Relaxed surfaces of Ho3Co4Ga4 (Immm)

Miller indices refer to the conventional cell with roughly a = 13.5 Å, b = 6.3 Å, c = 4.2 Å. A slab's termination, or an adsorbate's site, needn't be the most stable one. Unless it was free, the lattice is the bulk crystal's, which may come from another functional.

A (110) slab (16 Co, 16 Ga and 12 Ho atoms), relaxed in r2SCAN:
44
Lattice="7.8556 0 0 -2.3502 8.2775 0 0 0 25.261" pbc="T T F"
Ho 1.723 0.487 7.854
Ga 6.965 1.977 7.898
Ho 0.548 4.626 7.854
Ga 5.79 6.116 7.898
Co 4.681 1.34 8.232
Co 3.505 5.479 8.232
Ga 2.888 3.062 8.677
Ga 1.713 7.201 8.677
Co 0.718 2.433 9.625
Co -0.457 6.572 9.625
Ho 5.463 3.776 9.654
Ho 4.288 7.915 9.654
Co 3.345 0.968 9.984
Co 2.17 5.106 9.984
Ga 1.243 0.345 11.023
Ga 0.068 4.484 11.023
Ga 5.211 1.478 11.471
Ga 4.036 5.617 11.471
Co -0.282 2.136 11.794
Co -1.457 6.275 11.794
Ho 2.475 2.947 11.932
Ho 1.3 7.086 11.932
Ho 5.801 3.887 13.329
Ho 4.626 8.026 13.329
Co 1.877 0.559 13.467
Co 0.702 4.698 13.467
Ga 4.24 1.217 13.79
Ga 3.065 5.356 13.79
Ga 0.353 2.35 14.238
Ga -0.822 6.489 14.238
Co 6.106 1.727 15.277
Co 4.931 5.866 15.277
Co 0.878 0.262 15.636
Ho 2.813 3.058 15.607
Co -0.297 4.4 15.636
Ho 1.638 7.197 15.607
Ga 5.388 3.772 16.584
Ga 4.213 7.91 16.584
Co 4.771 1.355 17.029
Co 3.596 5.494 17.029
Ga 2.487 0.718 17.363
Ho -0.127 2.208 17.407
Ga 1.311 4.857 17.363
Ho -1.303 6.347 17.407

A (100) slab (16 Co, 16 Ga and 12 Ho atoms, net moment 0.2 μB), relaxed in r2SCAN:
44
Lattice="6.3202 0 0 0 8.6047 0 0 0 29.0689" pbc="T T F"
Ho 3.3 1.62 7.853
Ga 0.139 2.04 8.057
Ga 3.279 7.188 8.283
Ho 0.143 4.43 9.548
Ho 0.139 8.268 9.541
Co 1.827 2.065 9.95
Co 4.776 2.069 9.952
Co 4.442 6.341 10.248
Ga 3.301 4.087 10.299
Co 2.154 6.336 10.256
Ga 3.305 0.052 10.506
Ga 0.141 2.014 11.641
Ga 0.135 6.335 11.68
Co 1.323 4.181 12.124
Co 5.277 4.18 12.13
Co 1.342 8.469 12.14
Co 5.261 8.471 12.144
Ho 3.301 2.09 12.581
Ho 3.302 6.318 12.701
Ho 0.139 2.063 14.531
Ga 2.07 4.187 14.526
Ga 4.53 4.188 14.526
Ho 0.141 6.361 14.52
Ga 2.077 8.53 14.52
Ga 4.524 8.53 14.521
Ho 3.299 6.335 16.356
Ho 3.299 2.073 16.47
Co 1.32 4.186 16.922
Co 5.277 4.185 16.923
Co 1.326 8.482 16.893
Co 5.27 8.482 16.897
Ga 0.138 2.022 17.414
Ga 0.138 6.329 17.373
Ga 3.299 8.588 18.531
Ga 3.299 4.018 18.768
Co 2.164 6.259 18.815
Co 4.434 6.257 18.817
Co 1.828 1.973 19.094
Co 4.767 1.972 19.092
Ho 0.138 4.359 19.512
Ho 0.141 8.214 19.513
Ga 3.305 7.161 20.78
Ga 0.133 1.965 21.015
Ho 3.296 1.567 21.211

A (121) slab (24 Co, 24 Ga and 18 Ho atoms), relaxed in r2SCAN with the first 22 atoms held:
66
Lattice="7.8556 0 0 2.963 9.4894 0 0 0 29.3847" pbc="T T F"
Co 7.586 8.782 12.678
Ga 8.157 6.329 12.899
Ho 3.681 2.061 13.097
Ga 4.232 5.11 13.162
Co 1.854 4.404 13.312
Ho 2.867 7.643 13.44
Co 0.916 1.393 13.569
Ga 6.395 0.688 13.719
Ho 6.945 3.736 13.784
Ga 5.432 8.958 13.982
Co 6.004 6.504 14.203
Co 8.761 5.487 15.182
Ga 1.477 3.033 15.403
Ho 7.819 8.255 15.601
Ga 5.407 1.814 15.666
Co 3.03 1.109 15.816
Ho 4.042 4.348 15.944
Co 5.054 7.587 16.073
Ga 2.677 6.882 16.223
Ho 0.265 0.441 16.288
Ga 6.607 5.663 16.486
Co 7.179 3.209 16.707
Ga 6.954 2.149 8.007
Co 2.202 5.792 8.001
Ga 2.802 3.492 8.098
Ho 8.932 8.718 8.207
Ho 5.458 4.705 8.321
Ga 3.981 7.333 8.313
Co 4.669 1.812 8.634
Ho 1.695 0.847 8.817
Co 6.277 7.876 8.815
Ga 7.883 6.094 9.062
Co 8.442 3.623 9.169
Co 3.395 2.598 10.311
Ga 4.03 0.147 10.427
Ga 3.096 8.4 10.548
Ho 2.485 5.409 10.653
Co 8.577 7.737 10.819
Ho 6.592 1.489 10.852
Co 7.583 4.666 11.085
Ga 5.202 4.006 11.151
Ho 5.74 7.051 11.329
Ga 1.26 2.769 11.497
Co 1.865 0.317 11.661
Co 2.081 2.185 17.724
Ga 5.649 9.222 17.888
Ho 9.024 4.94 18.056
Ga 9.562 7.985 18.233
Co 7.181 7.325 18.299
Ho 5.209 1.013 18.532
Co 6.187 4.254 18.566
Ho 4.424 6.582 18.732
Ga 3.813 3.591 18.837
Ga 7.771 2.355 18.958
Co 3.513 9.394 19.073
Co 6.322 8.368 20.216
Ga 6.881 5.897 20.323
Ho 2.25 1.655 20.567
Co 8.487 4.115 20.569
Co 7.132 0.69 20.751
Ga 2.927 4.658 21.072
Ho 9.307 7.286 21.064
Ho 5.833 3.273 21.178
Ga 4.106 8.499 21.287
Ga 4.847 0.353 21.378
Co 4.707 6.199 21.383

A (010) slab (32 Co, 32 Ga and 24 Ho atoms, net moment 2.4 μB), relaxed in r2SCAN:
88
Lattice="8.6047 0 0 -4.3135 13.7289 0 0 0 28.6839" pbc="T T F"
Ga 2.786 0.146 7.22
Ga 0.951 13.104 7.274
Co 2.256 2.059 8.643
Co -1.951 11.77 8.648
Co 6.379 1.352 8.939
Co 2.208 12.277 9.051
Ho -3.916 13.722 9.122
Ga -0.024 2.792 9.708
Ho 6.464 4.905 9.743
Ho 2.21 8.817 9.747
Ga 0.092 10.86 9.742
Ga 4.299 10.928 9.716
Ga 4.344 2.841 9.773
Ho 2.15 4.88 9.759
Ho -2.128 8.828 9.767
Ho -0.254 13.709 9.78
Ga 4.318 6.856 10.392
Ga 0.012 6.845 10.61
Co 2.164 2.345 10.889
Co 6.471 2.454 10.944
Co -2.154 11.369 10.861
Co 2.137 11.237 11.025
Ga 2.364 13.718 11.167
Co -0.02 4.527 11.519
Co 4.304 4.576 11.55
Co 0.044 9.137 11.545
Co 4.327 9.173 11.532
Ga -2.329 13.72 11.671
Ho 2.341 6.833 12.644
Ho 6.284 6.866 12.657
Ho 0 1.868 12.813
Ho 4.29 1.883 12.827
Ga 2.139 3.935 12.779
Ga 6.451 3.975 12.827
Ga -2.143 9.766 12.758
Ho -0.029 11.835 12.831
Ho 4.303 11.835 12.812
Ga 2.17 9.715 12.868
Ga 2.138 13.716 13.768
Co -0.011 4.505 13.919
Co 4.281 4.539 13.92
Co 0.005 9.235 13.932
Co 4.336 9.172 13.932
Ga -2.168 13.718 14.143
Ga 0.007 6.864 14.504
Co 2.163 2.348 14.727
Co 6.476 2.314 14.726
Co -2.166 11.347 14.714
Co 2.108 11.411 14.714
Ga 4.305 6.866 14.878
Ga 4.306 2.878 15.819
Ho 2.152 4.985 15.833
Ho 6.467 4.97 15.819
Ho -2.133 8.747 15.816
Ho 2.14 8.747 15.835
Ga 4.274 10.867 15.779
Ga 0.014 2.918 15.867
Ga -0.018 10.816 15.888
Ho 8.415 0.02 16.002
Ho 0.16 13.716 15.989
Ga 0.168 6.862 16.975
Co 2.172 2.326 17.127
Co 6.453 2.277 17.097
Co -2.206 11.446 17.101
Co 2.116 11.409 17.115
Ga 4.08 6.864 17.479
Co 4.307 9.345 17.622
Co 4.286 4.399 17.702
Co -0.012 4.508 17.757
Co -0.008 9.214 17.786
Ga 2.14 0.008 18.037
Ga 2.125 13.726 18.254
Ho 4.293 1.948 18.903
Ho 0.002 1.973 18.887
Ga 6.413 4.013 18.874
Ga 2.177 4.061 18.938
Ho -1.907 6.873 18.867
Ga -2.254 9.722 18.904
Ga 2.145 9.654 18.931
Ho -0.033 11.754 18.879
Ho 4.234 11.765 18.899
Ho 1.755 6.86 19.525
Co 4.235 8.305 19.596
Co 4.378 5.502 19.707
Co -0.104 4.795 20.004
Co -0.21 8.813 19.999
Ga -0.634 6.707 21.427
Ga 5.492 7.478 21.372

A (101) slab (32 Co, 32 Ga and 24 Ho atoms, net moment 2.2 μB), relaxed in r2SCAN:
88
Lattice="7.8556 0 0 -2.7708 11.5725 0 0 0 31.7657" pbc="T T F"
Ho 0.806 2.627 8.167
Ho -0.827 10.666 8.346
Ho 4.241 4.894 8.4
Ga 3.714 1.622 8.563
Ga -1.29 7.51 8.628
Ga 4.18 9.381 9.049
Co 5.916 2.702 9.226
Co -0.964 4.851 9.243
Co 2.217 10.977 9.315
Co 1.041 8.972 9.41
Ga 1.461 5.071 9.47
Ga 7.231 0.534 9.587
Ga 2.681 7.2 9.6
Co 1.767 1.195 10.23
Co 3.027 3.234 10.35
Co 4.955 6.935 10.391
Co -1.683 9.117 10.489
Ga 5.25 4.474 10.994
Ga 0.202 10.552 11.033
Ho -0.169 6.959 11.275
Ho 4.878 1.281 11.353
Ho 0.056 3.295 11.394
Ho 2.713 9.261 11.72
Ho 2.955 5.598 12.289
Ho -2.286 11.356 12.379
Ga 2.517 2.271 12.644
Ga 5.27 8.061 12.616
Co 4.708 3.481 13.176
Co 5.738 5.643 13.15
Co -0.439 9.296 13.177
Co 0.501 11.461 13.289
Ga 6.613 2.004 13.788
Ga 0.253 5.324 13.757
Ga 1.315 7.638 13.803
Ga 2.881 11.265 13.842
Co 1.076 1.641 14.517
Co 2.044 3.855 14.51
Co 3.681 7.454 14.498
Co 4.592 9.63 14.479
Ga 4.176 5.059 15.021
Ga -1.089 10.816 15.06
Ho 3.851 1.764 15.33
Ho -1.411 7.534 15.312
Ho 1.511 9.689 15.814
Ho 6.729 3.949 15.951
Ho 7.16 0.302 16.436
Ho 1.796 6.104 16.454
Ga 1.473 2.821 16.706
Ga 4.064 8.579 16.745
Co 2.079 0.424 17.248
Co 3.648 4.008 17.287
Co 4.559 6.184 17.268
Co -1.66 9.783 17.256
Ga 5.359 2.373 17.924
Ga 4.398 0.061 17.978
Ga -0.931 6 17.962
Ga 0.132 8.314 18.008
Co -0.117 2.177 18.476
Co 0.823 4.342 18.589
Co 2.502 7.995 18.616
Co 3.532 10.157 18.59
Ga 2.97 5.577 19.149
Ga -2.133 11.367 19.122
Ho 2.671 2.282 19.387
Ho 5.285 8.04 19.477
Ho 5.527 4.377 20.046
Ho 6.133 0.784 20.413
Ho 0.328 10.343 20.372
Ho 0.553 6.679 20.491
Ga 0.182 3.086 20.733
Ga 2.99 9.164 20.771
Co 2.068 4.521 21.277
Co 3.285 6.703 21.375
Co 5.213 10.404 21.416
Co 1.388 0.871 21.536
Ga 3.78 1.532 22.179
Ga 5.559 6.437 22.166
Ga -1.077 8.567 22.295
Co -0.657 4.666 22.356
Co 6.023 2.661 22.451
Co 1.349 8.787 22.523
Co 2.324 10.936 22.54
Ga 4.06 4.257 22.717
Ga 1.674 6.128 23.138
Ga 7.296 0.443 23.203
Ho 1.212 2.972 23.42
Ho 3.999 8.744 23.366
Ho -0.421 11.011 23.599
